Relaxed point defects in Hf2MoB6 (P6/mmm)

Each is one defect in a periodic cell, named by the atoms that it adds and removes. Nearby atoms may have rearranged, and its site needn't be the most stable one. Unless it was free, the lattice is the bulk crystal's, which may come from another functional.

One interstitial H atom (B12HHf4Mo2), relaxed in PBEsol with the lattice free:
19
Lattice="5.363 0.0012 0.0019 -8.0435 4.6439 0 0.0024 0.0042 6.8602" pbc="T T T"
Mo 0.025 0.042 0.059
B -0.902 1.516 1.728
B 0.878 1.519 1.729
B -1.811 3.082 1.726
B -6.279 4.62 1.728
B -4.468 4.616 1.726
B -3.584 3.08 1.773
Hf 2.669 1.519 3.441
Hf -0.018 3.071 3.441
Mo -2.691 4.626 3.407
B -0.899 1.505 5.134
B 0.858 1.486 5.114
B -3.585 3.077 5.097
B -1.795 3.079 5.111
B -6.29 4.617 5.134
B -4.479 4.628 5.111
H -3.545 3.148 6.533
Hf 2.687 1.494 6.859
Hf -0.049 3.074 6.859
